Relaxed structures from a DFT study of O2 adsorbed on bare β-Mo2N(001)

They can include metastable forms and reference structures, such as a clean host or a free molecule. Learned potentials proposed many of the starting structures, and made any amorphous part.

A slab (Mo64N32O2, net moment 3 μB), relaxed in r2SCAN+rVV10 with the first 48 atoms held:
98
Lattice="12.0144 0 0 0 12.0144 0 0 0 23" pbc="T T F"
Mo 3.004 0 5
Mo 9.011 0 5
Mo 0 3.004 5
Mo 6.007 3.004 5
Mo 3.004 6.007 5
Mo 9.011 6.007 5
Mo 0 9.011 5
Mo 6.007 9.011 5
N 4.505 1.502 5.111
N 10.513 1.502 5.111
N 1.502 4.505 5.111
N 7.509 4.505 5.111
N 4.505 7.509 5.111
N 10.513 7.509 5.111
N 1.502 10.513 5.111
N 7.509 10.513 5.111
Mo 0 0 5.221
Mo 6.007 0 5.221
Mo 3.004 3.004 5.221
Mo 9.011 3.004 5.221
Mo 0 6.007 5.221
Mo 6.007 6.007 5.221
Mo 3.004 9.011 5.221
Mo 9.011 9.011 5.221
Mo 1.502 1.502 6.975
Mo 7.509 1.502 6.975
Mo 4.505 4.505 6.975
Mo 10.513 4.505 6.975
Mo 1.502 7.509 6.975
Mo 7.509 7.509 6.975
Mo 4.505 10.513 6.975
Mo 10.513 10.513 6.975
N 3.004 0 7.085
N 9.011 0 7.085
N 0 3.004 7.085
N 6.007 3.004 7.085
N 3.004 6.007 7.085
N 9.011 6.007 7.085
N 0 9.011 7.085
N 6.007 9.011 7.085
Mo 4.505 1.502 7.196
Mo 10.513 1.502 7.196
Mo 1.502 4.505 7.196
Mo 7.509 4.505 7.196
Mo 4.505 7.509 7.196
Mo 10.513 7.509 7.196
Mo 1.502 10.513 7.196
Mo 7.509 10.513 7.196
Mo 3.024 3.011 9.008
N 1.513 1.515 9.111
N 7.515 1.502 9.081
N 4.515 4.505 9.056
N 10.509 4.512 9.072
N 1.504 7.508 9.076
N 7.497 7.5 9.089
N 4.513 10.511 9.068
N 10.514 10.514 9.084
Mo 0.003 0.035 9.209
Mo 6.009 0.008 9.194
Mo 9.01 3.002 9.188
Mo 5.996 5.993 9.2
Mo 12.001 6.021 9.186
Mo 3.003 9.004 9.179
Mo 8.999 9.004 9.179
Mo 3.005 0.005 9.287
Mo 9.012 -0.001 9.311
Mo 6.024 3.022 9.296
Mo 11.996 2.99 9.31
Mo 2.995 5.997 9.291
Mo 9.011 6.009 9.309
Mo 6.016 9.029 9.303
Mo 12.011 9.003 9.302
Mo 1.515 4.499 10.93
Mo 1.504 10.471 10.946
Mo 4.412 1.486 11.006
Mo 10.506 1.518 10.981
Mo 7.514 4.505 10.97
Mo 4.499 7.519 10.961
Mo 10.512 7.521 10.968
Mo 7.516 10.515 10.974
Mo 7.457 1.51 11.066
N 3.013 3.076 11.062
Mo 10.531 4.498 11.057
Mo 4.574 4.593 11.055
Mo 1.51 7.456 11.062
Mo 7.523 7.536 11.076
Mo 4.519 10.517 11.052
Mo 10.504 10.495 11.068
Mo 1.515 1.289 11.212
N 9.002 3.001 11.365
N 11.996 6.008 11.375
N 6.049 6.056 11.396
N 2.998 9.008 11.353
N 9.016 9.016 11.383
N 6.01 11.998 11.375
N 11.957 11.952 11.398
O 3.038 0.848 12.595
O 1.92 1.667 13.102

A slab (Mo64N32O2, net moment 3.2 μB), relaxed in r2SCAN+rVV10 with the first 48 atoms held:
98
Lattice="12.0144 0 0 0 12.0144 0 0 0 23" pbc="T T F"
Mo 3.004 0 5
Mo 9.011 0 5
Mo 0 3.004 5
Mo 6.007 3.004 5
Mo 3.004 6.007 5
Mo 9.011 6.007 5
Mo 0 9.011 5
Mo 6.007 9.011 5
N 4.505 1.502 5.111
N 10.513 1.502 5.111
N 1.502 4.505 5.111
N 7.509 4.505 5.111
N 4.505 7.509 5.111
N 10.513 7.509 5.111
N 1.502 10.513 5.111
N 7.509 10.513 5.111
Mo 0 0 5.221
Mo 6.007 0 5.221
Mo 3.004 3.004 5.221
Mo 9.011 3.004 5.221
Mo 0 6.007 5.221
Mo 6.007 6.007 5.221
Mo 3.004 9.011 5.221
Mo 9.011 9.011 5.221
Mo 1.502 1.502 6.975
Mo 7.509 1.502 6.975
Mo 4.505 4.505 6.975
Mo 10.513 4.505 6.975
Mo 1.502 7.509 6.975
Mo 7.509 7.509 6.975
Mo 4.505 10.513 6.975
Mo 10.513 10.513 6.975
N 3.004 0 7.085
N 9.011 0 7.085
N 0 3.004 7.085
N 6.007 3.004 7.085
N 3.004 6.007 7.085
N 9.011 6.007 7.085
N 0 9.011 7.085
N 6.007 9.011 7.085
Mo 4.505 1.502 7.196
Mo 10.513 1.502 7.196
Mo 1.502 4.505 7.196
Mo 7.509 4.505 7.196
Mo 4.505 7.509 7.196
Mo 10.513 7.509 7.196
Mo 1.502 10.513 7.196
Mo 7.509 10.513 7.196
N 1.496 1.504 9.076
N 7.505 1.485 9.087
N 4.502 4.502 9.066
N 10.503 4.497 9.091
N 1.509 7.512 9.088
N 7.505 7.506 9.077
N 4.498 10.518 9.058
N 10.515 10.505 9.076
Mo 6.005 12.008 9.094
Mo 12.011 0.003 9.184
Mo 3 2.999 9.179
Mo 8.996 2.973 9.214
Mo 0 6.014 9.185
Mo 6.01 6.01 9.179
Mo 3.016 9.02 9.193
Mo 9.028 8.992 9.182
Mo 9.01 -0.001 9.308
Mo 6.026 3.033 9.257
Mo 12.009 3.004 9.312
Mo 3.002 5.993 9.306
Mo 9.015 6.012 9.303
Mo 0.004 9.009 9.309
Mo 6.01 9.018 9.3
Mo 2.971 11.988 9.286
Mo 7.513 4.532 10.947
Mo 10.495 1.491 10.983
Mo 1.487 4.496 10.978
Mo 4.508 7.501 10.971
Mo 10.514 7.502 10.971
Mo 1.502 10.514 10.965
Mo 7.511 10.486 10.957
Mo 1.528 1.489 11.065
Mo 4.557 1.508 11.119
Mo 7.472 1.649 11.102
Mo 4.507 4.515 11.051
Mo 10.541 4.523 11.076
Mo 1.503 7.492 11.075
Mo 7.512 7.555 11.064
Mo 4.454 10.484 11.054
Mo 10.502 10.534 11.063
N 6.059 11.925 11.189
N 2.976 3.037 11.346
N 0.01 0.004 11.368
N 9.054 3.053 11.395
N 0.003 6.018 11.385
N 6.019 6.02 11.35
N 2.986 8.991 11.383
N 9.048 9.001 11.377
O 5.975 2.366 12.51
O 4.913 1.499 13.053

A slab (Mo64N32O2, net moment 0.3 μB), relaxed in r2SCAN+rVV10 with the first 48 atoms held:
98
Lattice="12.0144 0 0 0 12.0144 0 0 0 23" pbc="T T F"
Mo 3.004 0 5
Mo 9.011 0 5
Mo 0 3.004 5
Mo 6.007 3.004 5
Mo 3.004 6.007 5
Mo 9.011 6.007 5
Mo 0 9.011 5
Mo 6.007 9.011 5
N 4.505 1.502 5.111
N 10.513 1.502 5.111
N 1.502 4.505 5.111
N 7.509 4.505 5.111
N 4.505 7.509 5.111
N 10.513 7.509 5.111
N 1.502 10.513 5.111
N 7.509 10.513 5.111
Mo 0 0 5.221
Mo 6.007 0 5.221
Mo 3.004 3.004 5.221
Mo 9.011 3.004 5.221
Mo 0 6.007 5.221
Mo 6.007 6.007 5.221
Mo 3.004 9.011 5.221
Mo 9.011 9.011 5.221
Mo 1.502 1.502 6.975
Mo 7.509 1.502 6.975
Mo 4.505 4.505 6.975
Mo 10.513 4.505 6.975
Mo 1.502 7.509 6.975
Mo 7.509 7.509 6.975
Mo 4.505 10.513 6.975
Mo 10.513 10.513 6.975
N 3.004 0 7.085
N 9.011 0 7.085
N 0 3.004 7.085
N 6.007 3.004 7.085
N 3.004 6.007 7.085
N 9.011 6.007 7.085
N 0 9.011 7.085
N 6.007 9.011 7.085
Mo 4.505 1.502 7.196
Mo 10.513 1.502 7.196
Mo 1.502 4.505 7.196
Mo 7.509 4.505 7.196
Mo 4.505 7.509 7.196
Mo 10.513 7.509 7.196
Mo 1.502 10.513 7.196
Mo 7.509 10.513 7.196
N 1.511 1.514 9.086
N 7.527 1.507 9.087
Mo 9.021 3.001 9.144
N 4.511 4.524 9.087
N 10.518 4.51 9.065
Mo 6.004 6.018 9.143
N 1.503 7.511 9.084
N 7.514 7.514 9.065
N 4.517 10.522 9.086
N 10.514 10.514 9.084
Mo 6.029 0.006 9.203
Mo 3.01 3.026 9.202
Mo 5.982 2.979 9.224
Mo 0.002 5.996 9.188
Mo 2.995 9.018 9.185
Mo 8.999 9.013 9.188
Mo 0.007 12.007 9.184
Mo 9.012 0.013 9.313
Mo 0.001 3.004 9.309
Mo 3.016 6.009 9.313
Mo 9.06 6.055 9.277
Mo 0.002 9.013 9.309
Mo 6.007 9.012 9.309
Mo 2.984 11.995 9.301
Mo 4.464 1.461 10.937
Mo 10.517 1.513 10.975
Mo 1.536 4.508 10.982
Mo 4.516 7.514 10.975
Mo 10.518 7.514 10.963
Mo 1.503 10.514 10.973
Mo 7.511 10.547 10.982
Mo 1.445 1.472 11.073
Mo 7.343 1.566 11.083
Mo 4.572 4.338 11.084
Mo 7.51 4.507 11.094
Mo 10.512 4.552 11.056
Mo 1.516 7.489 11.069
Mo 7.555 7.508 11.055
Mo 4.476 10.456 11.073
Mo 10.492 10.527 11.069
N 9.068 2.963 11.273
N 5.965 6.064 11.272
N 2.957 2.949 11.379
N 0.006 6.012 11.375
N 2.968 9.002 11.386
N 9.016 9.016 11.375
N 5.952 11.968 11.379
N 12.005 11.98 11.385
O 6.283 3.284 12.33
O 7.243 4.242 13.025

A slab (Mo64N32O2, net moment 0.3 μB), relaxed in r2SCAN+rVV10 with the first 48 atoms held:
98
Lattice="12.0144 0 0 0 12.0144 0 0 0 23" pbc="T T F"
Mo 3.004 0 5
Mo 9.011 0 5
Mo 0 3.004 5
Mo 6.007 3.004 5
Mo 3.004 6.007 5
Mo 9.011 6.007 5
Mo 0 9.011 5
Mo 6.007 9.011 5
N 4.505 1.502 5.111
N 10.513 1.502 5.111
N 1.502 4.505 5.111
N 7.509 4.505 5.111
N 4.505 7.509 5.111
N 10.513 7.509 5.111
N 1.502 10.513 5.111
N 7.509 10.513 5.111
Mo 0 0 5.221
Mo 6.007 0 5.221
Mo 3.004 3.004 5.221
Mo 9.011 3.004 5.221
Mo 0 6.007 5.221
Mo 6.007 6.007 5.221
Mo 3.004 9.011 5.221
Mo 9.011 9.011 5.221
Mo 1.502 1.502 6.975
Mo 7.509 1.502 6.975
Mo 4.505 4.505 6.975
Mo 10.513 4.505 6.975
Mo 1.502 7.509 6.975
Mo 7.509 7.509 6.975
Mo 4.505 10.513 6.975
Mo 10.513 10.513 6.975
N 3.004 0 7.085
N 9.011 0 7.085
N 0 3.004 7.085
N 6.007 3.004 7.085
N 3.004 6.007 7.085
N 9.011 6.007 7.085
N 0 9.011 7.085
N 6.007 9.011 7.085
Mo 4.505 1.502 7.196
Mo 10.513 1.502 7.196
Mo 1.502 4.505 7.196
Mo 7.509 4.505 7.196
Mo 4.505 7.509 7.196
Mo 10.513 7.509 7.196
Mo 1.502 10.513 7.196
Mo 7.509 10.513 7.196
N 1.493 1.496 9.079
N 7.502 1.488 9.064
N 4.493 4.495 9.057
N 10.507 4.497 9.079
Mo 5.992 6.005 9.147
N 1.491 7.496 9.057
N 7.508 7.486 9.101
Mo 3.001 8.995 9.147
N 4.482 10.511 9.102
N 10.498 10.506 9.064
Mo 12.001 0.011 9.173
Mo 2.998 3.005 9.181
Mo 9.022 2.99 9.173
Mo 0.002 6.001 9.181
Mo 6.011 9.015 9.172
Mo 9.002 9 9.152
Mo 5.997 12.006 9.152
Mo 9.057 0.046 9.299
Mo 5.99 3 9.302
Mo 12.002 2.991 9.309
Mo 2.918 5.921 9.256
Mo 9.004 6.026 9.318
Mo 12.01 8.993 9.301
Mo 3.022 12.007 9.318
Mo 4.49 1.483 10.984
Mo 10.509 1.498 10.966
Mo 7.533 1.607 11.048
Mo 1.491 4.495 10.971
Mo 4.454 4.524 11.049
Mo 7.482 4.529 10.957
Mo 1.521 7.458 11.049
Mo 4.518 7.521 11.005
Mo 10.494 7.494 10.983
Mo 1.525 10.486 10.958
Mo 10.618 10.537 11.048
Mo 1.529 1.475 11.061
Mo 10.486 4.532 11.061
Mo 7.377 7.848 11.097
Mo 4.845 10.38 11.098
N 6.027 0.118 11.318
N 6.041 5.976 11.278
N 2.972 9.044 11.278
N 9.129 9.031 11.317
N 0.024 0.033 11.383
N 2.988 3.01 11.372
N 9.044 3.028 11.383
N 0.006 5.992 11.372
Mo 7.635 10.638 11.427
O 5.632 8.636 12.177
O 7.777 10.78 13.112

A slab (Mo64N32O2, net moment 3.2 μB), relaxed in r2SCAN+rVV10 with the first 48 atoms held:
98
Lattice="12.0144 0 0 0 12.0144 0 0 0 23" pbc="T T F"
Mo 3.004 0 5
Mo 9.011 0 5
Mo 0 3.004 5
Mo 6.007 3.004 5
Mo 3.004 6.007 5
Mo 9.011 6.007 5
Mo 0 9.011 5
Mo 6.007 9.011 5
N 4.505 1.502 5.111
N 10.513 1.502 5.111
N 1.502 4.505 5.111
N 7.509 4.505 5.111
N 4.505 7.509 5.111
N 10.513 7.509 5.111
N 1.502 10.513 5.111
N 7.509 10.513 5.111
Mo 0 0 5.221
Mo 6.007 0 5.221
Mo 3.004 3.004 5.221
Mo 9.011 3.004 5.221
Mo 0 6.007 5.221
Mo 6.007 6.007 5.221
Mo 3.004 9.011 5.221
Mo 9.011 9.011 5.221
Mo 1.502 1.502 6.975
Mo 7.509 1.502 6.975
Mo 4.505 4.505 6.975
Mo 10.513 4.505 6.975
Mo 1.502 7.509 6.975
Mo 7.509 7.509 6.975
Mo 4.505 10.513 6.975
Mo 10.513 10.513 6.975
N 3.004 0 7.085
N 9.011 0 7.085
N 0 3.004 7.085
N 6.007 3.004 7.085
N 3.004 6.007 7.085
N 9.011 6.007 7.085
N 0 9.011 7.085
N 6.007 9.011 7.085
Mo 4.505 1.502 7.196
Mo 10.513 1.502 7.196
Mo 1.502 4.505 7.196
Mo 7.509 4.505 7.196
Mo 4.505 7.509 7.196
Mo 10.513 7.509 7.196
Mo 1.502 10.513 7.196
Mo 7.509 10.513 7.196
N 1.51 1.505 9.081
N 7.5 1.499 9.081
N 4.515 4.51 9.092
N 10.515 4.513 9.081
N 1.506 7.519 9.092
N 7.505 7.499 9.092
N 4.495 10.508 9.092
N 10.509 10.505 9.081
Mo 5.981 0.002 9.201
Mo 11.999 0.015 9.17
Mo 3.03 3.001 9.201
Mo 9.025 2.989 9.17
Mo 2.905 5.91 9.183
Mo 6.005 6.009 9.196
Mo 12.011 6.033 9.202
Mo 3.005 9.008 9.196
Mo 9.013 8.985 9.201
Mo 6.105 9.109 9.183
Mo 9.044 0.033 9.308
Mo 6.008 3.022 9.31
Mo 11.981 2.97 9.308
Mo 8.993 6.005 9.31
Mo 0.018 9.013 9.31
Mo 3.001 11.996 9.31
Mo 1.446 4.449 10.941
Mo 7.564 10.568 10.939
Mo 4.506 1.502 10.993
Mo 10.512 1.502 10.978
Mo 7.487 4.527 10.994
Mo 10.513 7.509 10.993
Mo 1.522 10.492 10.995
Mo 1.496 1.434 11.064
Mo 7.515 1.57 11.064
Mo 10.446 4.5 11.064
Mo 4.27 4.644 11.088
Mo 1.64 7.276 11.088
Mo 7.37 7.744 11.088
Mo 4.741 10.373 11.088
Mo 10.579 10.518 11.064
Mo 4.505 7.51 11.182
N 6.08 5.935 11.341
N 2.931 9.085 11.342
N 6.065 0.038 11.375
N 12 0.013 11.385
N 2.946 2.965 11.376
N 9.024 2.991 11.385
N 11.977 5.95 11.377
N 9.049 9.068 11.376
O 3.321 6.325 12.18
O 5.69 8.693 12.182

A slab (Mo64N32O2, net moment 3.7 μB), relaxed in r2SCAN+rVV10 with the first 48 atoms held:
98
Lattice="12.0144 0 0 0 12.0144 0 0 0 23" pbc="T T F"
Mo 3.004 0 5
Mo 9.011 0 5
Mo 0 3.004 5
Mo 6.007 3.004 5
Mo 3.004 6.007 5
Mo 9.011 6.007 5
Mo 0 9.011 5
Mo 6.007 9.011 5
N 4.505 1.502 5.111
N 10.513 1.502 5.111
N 1.502 4.505 5.111
N 7.509 4.505 5.111
N 4.505 7.509 5.111
N 10.513 7.509 5.111
N 1.502 10.513 5.111
N 7.509 10.513 5.111
Mo 0 0 5.221
Mo 6.007 0 5.221
Mo 3.004 3.004 5.221
Mo 9.011 3.004 5.221
Mo 0 6.007 5.221
Mo 6.007 6.007 5.221
Mo 3.004 9.011 5.221
Mo 9.011 9.011 5.221
Mo 1.502 1.502 6.975
Mo 7.509 1.502 6.975
Mo 4.505 4.505 6.975
Mo 10.513 4.505 6.975
Mo 1.502 7.509 6.975
Mo 7.509 7.509 6.975
Mo 4.505 10.513 6.975
Mo 10.513 10.513 6.975
N 3.004 0 7.085
N 9.011 0 7.085
N 0 3.004 7.085
N 6.007 3.004 7.085
N 3.004 6.007 7.085
N 9.011 6.007 7.085
N 0 9.011 7.085
N 6.007 9.011 7.085
Mo 4.505 1.502 7.196
Mo 10.513 1.502 7.196
Mo 1.502 4.505 7.196
Mo 7.509 4.505 7.196
Mo 4.505 7.509 7.196
Mo 10.513 7.509 7.196
Mo 1.502 10.513 7.196
Mo 7.509 10.513 7.196
Mo 6.007 0 8.952
N 1.501 1.504 9.075
N 7.51 1.503 9.091
Mo 9.021 3.013 9.057
N 4.504 4.506 9.075
N 10.524 4.517 9.062
N 1.49 7.497 9.061
N 7.511 7.509 9.075
Mo 2.994 9.001 9.056
N 4.504 10.512 9.092
N 10.512 10.511 9.075
Mo 0.001 -0.001 9.196
Mo 3.006 3.001 9.194
Mo 0.001 6.007 9.187
Mo 6.007 6.008 9.196
Mo 9.009 9.013 9.194
Mo 8.992 0.018 9.3
Mo 6.024 2.985 9.301
Mo 12.012 2.992 9.298
Mo 3.016 6.01 9.298
Mo 8.999 6.005 9.297
Mo 0.002 9.024 9.298
Mo 5.99 9.029 9.3
Mo 3.022 11.997 9.301
Mo 4.516 1.491 10.914
Mo 10.513 1.51 10.941
Mo 7.517 4.507 10.941
Mo 4.497 7.508 10.941
Mo 1.5 10.504 10.941
Mo 7.498 10.523 10.914
N 6.007 0.001 11.035
Mo 1.515 4.492 10.961
Mo 10.499 7.522 10.96
Mo 1.505 1.492 11.057
Mo 4.516 4.502 11.057
Mo 10.558 4.551 11.054
Mo 1.456 7.464 11.054
Mo 7.5 7.513 11.057
Mo 10.509 10.523 11.056
N 9.042 3.037 11.185
N 2.971 8.98 11.184
N -0.001 0.001 11.378
Mo 7.527 1.521 11.385
N 3.007 3 11.368
N 0 6.008 11.382
N 6.007 6.008 11.378
N 9.006 9.015 11.368
Mo 4.487 10.495 11.385
O 7.457 1.457 13.073
O 4.551 10.562 13.074

A slab (Mo64N32O2), relaxed in rev-vdW-DF2 with the first 48 atoms held:
98
Lattice="12.0456 0 0 0 12.0456 0 0 0 23.0598" pbc="T T F"
Mo 3.012 0 5.013
Mo 9.034 0 5.013
Mo 0 3.012 5.013
Mo 6.023 3.012 5.013
Mo 3.012 6.023 5.013
Mo 9.034 6.023 5.013
Mo 0 9.034 5.013
Mo 6.023 9.034 5.013
N 4.517 1.506 5.124
N 10.54 1.506 5.124
N 1.506 4.517 5.124
N 7.529 4.517 5.124
N 4.517 7.529 5.124
N 10.54 7.529 5.124
N 1.506 10.54 5.124
N 7.529 10.54 5.124
Mo 0 0 5.235
Mo 6.023 0 5.235
Mo 3.012 3.012 5.235
Mo 9.034 3.012 5.235
Mo 0 6.023 5.235
Mo 6.023 6.023 5.235
Mo 3.012 9.034 5.235
Mo 9.034 9.034 5.235
Mo 1.506 1.506 6.993
Mo 7.529 1.506 6.993
Mo 4.517 4.517 6.993
Mo 10.54 4.517 6.993
Mo 1.506 7.529 6.993
Mo 7.529 7.529 6.993
Mo 4.517 10.54 6.993
Mo 10.54 10.54 6.993
N 3.012 0 7.103
N 9.034 0 7.103
N 0 3.012 7.103
N 6.023 3.012 7.103
N 3.012 6.023 7.103
N 9.034 6.023 7.103
N 0 9.034 7.103
N 6.023 9.034 7.103
Mo 4.517 1.506 7.215
Mo 10.54 1.506 7.215
Mo 1.506 4.517 7.215
Mo 7.529 4.517 7.215
Mo 4.517 7.529 7.215
Mo 10.54 7.529 7.215
Mo 1.506 10.54 7.215
Mo 7.529 10.54 7.215
Mo 6.016 0.003 9.133
N 1.509 1.508 9.11
N 7.519 1.518 9.086
Mo 3.032 3.014 9.096
N 4.523 4.534 9.082
N 10.54 4.511 9.11
N 1.509 7.532 9.108
N 7.54 7.521 9.109
N 4.533 10.531 9.127
N 10.527 10.534 9.085
Mo 12.032 12.035 9.074
Mo 9.031 3.008 9.219
Mo 0.005 6.017 9.209
Mo 6.026 6.015 9.21
Mo 3.042 9.037 9.232
Mo 9.06 9.016 9.208
Mo 2.956 0.001 9.287
Mo 9.02 0.002 9.311
Mo 0.022 2.995 9.332
Mo 6.064 3.053 9.296
Mo 3.012 6.028 9.328
Mo 9.039 6.013 9.33
Mo 0.003 9.036 9.321
Mo 6.024 9.031 9.326
Mo 10.525 1.486 10.969
Mo 1.528 4.522 10.984
Mo 7.536 4.511 11.007
Mo 10.56 7.517 11.006
Mo 4.525 7.553 11.018
Mo 7.549 10.529 10.985
Mo 1.47 10.564 10.978
Mo 4.424 1.391 11.112
Mo 7.575 1.562 11.083
Mo 4.575 4.528 11.082
Mo 10.565 4.518 11.099
Mo 1.497 7.525 11.098
Mo 7.52 7.541 11.101
Mo 10.455 10.487 11.085
N 3.036 3.04 11.218
Mo 4.336 10.635 11.167
N 6.159 12.025 11.21
N 12 12.016 11.181
Mo 1.445 1.55 11.403
N 9.066 3.04 11.411
N 0.013 6.02 11.398
N 6.038 6.03 11.395
N 2.979 9.016 11.405
N 9.036 8.98 11.417
O 3.89 0.038 12.433
O 1.255 1.711 13.09

A slab (Mo64N32O2), relaxed in vdW-DF2 with the first 48 atoms held:
98
Lattice="12.3616 0 0 0 12.3616 0 0 0 23.6647" pbc="T T F"
Mo 3.091 0 5.145
Mo 9.271 0 5.145
Mo 0 3.091 5.145
Mo 6.181 3.091 5.145
Mo 3.091 6.181 5.145
Mo 9.271 6.181 5.145
Mo 0 9.271 5.145
Mo 6.181 9.271 5.145
N 4.635 1.545 5.259
N 10.817 1.545 5.259
N 1.545 4.635 5.259
N 7.726 4.635 5.259
N 4.635 7.726 5.259
N 10.817 7.726 5.259
N 1.545 10.817 5.259
N 7.726 10.817 5.259
Mo 0 0 5.372
Mo 6.181 0 5.372
Mo 3.091 3.091 5.372
Mo 9.271 3.091 5.372
Mo 0 6.181 5.372
Mo 6.181 6.181 5.372
Mo 3.091 9.271 5.372
Mo 9.271 9.271 5.372
Mo 1.545 1.545 7.177
Mo 7.726 1.545 7.177
Mo 4.635 4.635 7.177
Mo 10.817 4.635 7.177
Mo 1.545 7.726 7.177
Mo 7.726 7.726 7.177
Mo 4.635 10.817 7.177
Mo 10.817 10.817 7.177
N 3.091 0 7.29
N 9.271 0 7.29
N 0 3.091 7.29
N 6.181 3.091 7.29
N 3.091 6.181 7.29
N 9.271 6.181 7.29
N 0 9.271 7.29
N 6.181 9.271 7.29
Mo 4.635 1.545 7.404
Mo 10.817 1.545 7.404
Mo 1.545 4.635 7.404
Mo 7.726 4.635 7.404
Mo 4.635 7.726 7.404
Mo 10.817 7.726 7.404
Mo 1.545 10.817 7.404
Mo 7.726 10.817 7.404
Mo 3.082 3.123 9.245
Mo 12.349 -0.001 9.26
N 4.644 4.633 9.339
N 1.563 7.725 9.349
N 10.823 10.805 9.326
N 7.702 1.533 9.364
N 1.552 1.554 9.359
Mo 9.275 3.1 9.442
N 10.82 4.637 9.357
Mo 0.027 6.167 9.44
N 7.732 7.726 9.378
Mo 9.331 9.21 9.445
Mo 3.107 9.264 9.444
N 4.663 10.815 9.434
Mo 9.324 0.036 9.548
Mo 6.187 6.165 9.47
Mo 6.141 0.029 9.615
Mo 3.079 0.068 9.578
Mo 0.045 3.087 9.598
Mo 6.241 3.123 9.618
Mo 3.104 6.182 9.608
Mo 9.294 6.176 9.609
Mo 0.012 9.264 9.581
Mo 6.168 9.281 9.672
Mo 10.811 1.503 11.247
Mo 1.573 4.644 11.271
Mo 7.751 4.632 11.312
Mo 10.859 7.694 11.311
Mo 4.67 7.75 11.315
Mo 1.472 10.836 11.263
Mo 7.871 10.764 11.311
Mo 7.929 1.642 11.412
N 3.096 3.147 11.438
Mo 4.747 4.675 11.396
Mo 10.88 4.656 11.395
Mo 1.51 7.712 11.39
Mo 7.728 7.714 11.424
Mo 10.711 10.739 11.378
N 12.326 12.327 11.426
Mo 4.382 1.484 11.465
Mo 4.288 10.839 11.508
Mo 1.464 1.6 11.748
N 9.392 3.202 11.717
N 0.033 6.169 11.708
N 6.215 6.191 11.733
N 9.334 9.12 11.748
N 3.025 9.171 11.693
N 6.847 12.357 11.722
O 4.297 0.023 12.738
O 1.322 1.721 13.459

A slab (Mo64N32O2), relaxed in RPBE with the first 48 atoms held:
98
Lattice="12.137 0 0 0 12.137 0 0 0 23.2346" pbc="T T F"
Mo 3.035 0 5.051
Mo 9.103 0 5.051
Mo 0 3.035 5.051
Mo 6.068 3.035 5.051
Mo 3.035 6.068 5.051
Mo 9.103 6.068 5.051
Mo 0 9.103 5.051
Mo 6.068 9.103 5.051
N 4.551 1.517 5.163
N 10.62 1.517 5.163
N 1.517 4.551 5.163
N 7.586 4.551 5.163
N 4.551 7.586 5.163
N 10.62 7.586 5.163
N 1.517 10.62 5.163
N 7.586 10.62 5.163
Mo 0 0 5.274
Mo 6.068 0 5.274
Mo 3.035 3.035 5.274
Mo 9.103 3.035 5.274
Mo 0 6.068 5.274
Mo 6.068 6.068 5.274
Mo 3.035 9.103 5.274
Mo 9.103 9.103 5.274
Mo 1.517 1.517 7.046
Mo 7.586 1.517 7.046
Mo 4.551 4.551 7.046
Mo 10.62 4.551 7.046
Mo 1.517 7.586 7.046
Mo 7.586 7.586 7.046
Mo 4.551 10.62 7.046
Mo 10.62 10.62 7.046
N 3.035 0 7.157
N 9.103 0 7.157
N 0 3.035 7.157
N 6.068 3.035 7.157
N 3.035 6.068 7.157
N 9.103 6.068 7.157
N 0 9.103 7.157
N 6.068 9.103 7.157
Mo 4.551 1.517 7.269
Mo 10.62 1.517 7.269
Mo 1.517 4.551 7.269
Mo 7.586 4.551 7.269
Mo 4.551 7.586 7.269
Mo 10.62 7.586 7.269
Mo 1.517 10.62 7.269
Mo 7.586 10.62 7.269
Mo 3.056 3.042 9.147
N 1.526 1.526 9.208
N 7.588 1.518 9.182
N 4.567 4.557 9.152
N 10.616 4.556 9.172
N 1.519 7.583 9.176
N 7.578 7.579 9.186
N 4.559 10.618 9.168
N 10.62 10.621 9.183
Mo 0.004 0.033 9.319
Mo 6.066 0.01 9.304
Mo 9.1 3.033 9.3
Mo 6.063 6.059 9.302
Mo 12.124 6.082 9.294
Mo 3.033 9.097 9.291
Mo 9.093 9.095 9.288
Mo 3.033 0.006 9.39
Mo 12.122 3.021 9.409
Mo 6.084 3.051 9.391
Mo 3.028 6.061 9.387
Mo 9.105 6.069 9.406
Mo 6.076 9.118 9.4
Mo 12.134 9.096 9.399
Mo 9.101 12.135 9.407
Mo 4.45 1.503 11.137
Mo 10.607 1.532 11.103
Mo 1.53 4.548 11.056
Mo 7.592 4.549 11.092
Mo 4.546 7.596 11.082
Mo 10.62 7.596 11.092
Mo 1.518 10.571 11.071
Mo 7.591 10.621 11.096
Mo 7.54 1.521 11.179
N 3.048 3.119 11.22
Mo 10.639 4.545 11.17
Mo 4.617 4.631 11.163
Mo 1.525 7.537 11.174
Mo 7.596 7.606 11.186
Mo 4.566 10.623 11.164
Mo 10.61 10.602 11.179
Mo 1.525 1.305 11.342
N 9.095 3.033 11.495
N 6.103 6.108 11.515
N 12.122 6.069 11.499
N 3.031 9.096 11.482
N 9.106 9.105 11.506
N 6.073 12.122 11.498
N 12.079 12.073 11.516
O 3.043 0.825 12.756
O 1.9 1.652 13.262
